Relaxed structures from a DFT study of the gas-phase ligand exchange MoF6 + Zn(C2H5)2 → Mo(C2H5)F5 + Zn(C2H5)F

They can include metastable forms and fragments. Learned potentials proposed many of the starting structures.

The products' complex (4 C, 6 F, 10 H, 1 Mo and 1 Zn atoms, singlet), relaxed in ωB97X-D3(BJ):
22
pbc="F F F"
Mo -0.978 0.294 1.718
F -2.37 -0.343 0.349
F -2.265 -0.145 2.938
F -0.293 -1.334 1.013
F -0.287 0.774 -0.128
F -2.034 1.79 1.534
F 0.127 -0.205 3.1
Zn -1.137 -0.824 -1.121
C -0.847 -1.741 -2.813
H -1.237 -2.768 -2.711
H -1.478 -1.253 -3.575
C 0.62 -1.764 -3.265
H 1.024 -0.748 -3.4
H 1.267 -2.275 -2.533
H 0.74 -2.291 -4.227
C 0.399 1.934 1.95
H 0.14 2.247 2.975
H 0.064 2.683 1.226
C 1.852 1.548 1.78
H 2.468 2.457 1.886
H 2.187 0.822 2.532
H 2.04 1.143 0.774
